Relaxed crystal structures

In2S3 (P-3m1), relaxed in HSE06+D3:
{"group": "P-3m1", "cell": {"a": 3.768, "c": 8.832}, "sites": [["In", "2d", "1/3", "2/3", 0.1993], ["S", "1a", 0, 0, 0], ["S", "2d", "1/3", "2/3", 0.6642]]}

Ga2S3 (P-3m1), relaxed in HSE06+D3:
{"group": "P-3m1", "cell": {"a": 3.498, "c": 8.68}, "sites": [["Ga", "2d", "1/3", "2/3", 0.1933], ["S", "1a", 0, 0, 0], ["S", "2d", "1/3", "2/3", 0.6768]]}

In2Te3 (P-3m1), relaxed in HSE06+D3:
{"group": "P-3m1", "cell": {"a": 4.193, "c": 9.613}, "sites": [["In", "2d", "1/3", "2/3", 0.1995], ["Te", "1a", 0, 0, 0], ["Te", "2d", "1/3", "2/3", 0.645]]}

Ga2Se3 (P-3m1), relaxed in HSE06+D3:
{"group": "P-3m1", "cell": {"a": 3.668, "c": 9.053}, "sites": [["Ga", "2d", "1/3", "2/3", 0.1939], ["Se", "1a", 0, 0, 0], ["Se", "2d", "1/3", "2/3", 0.6702]]}

Al2S3 (P-3m1), relaxed in HSE06+D3:
{"group": "P-3m1", "cell": {"a": 3.437, "c": 8.618}, "sites": [["Al", "2d", "1/3", "2/3", 0.1922], ["S", "1a", 0, 0, 0], ["S", "2d", "1/3", "2/3", 0.6788]]}
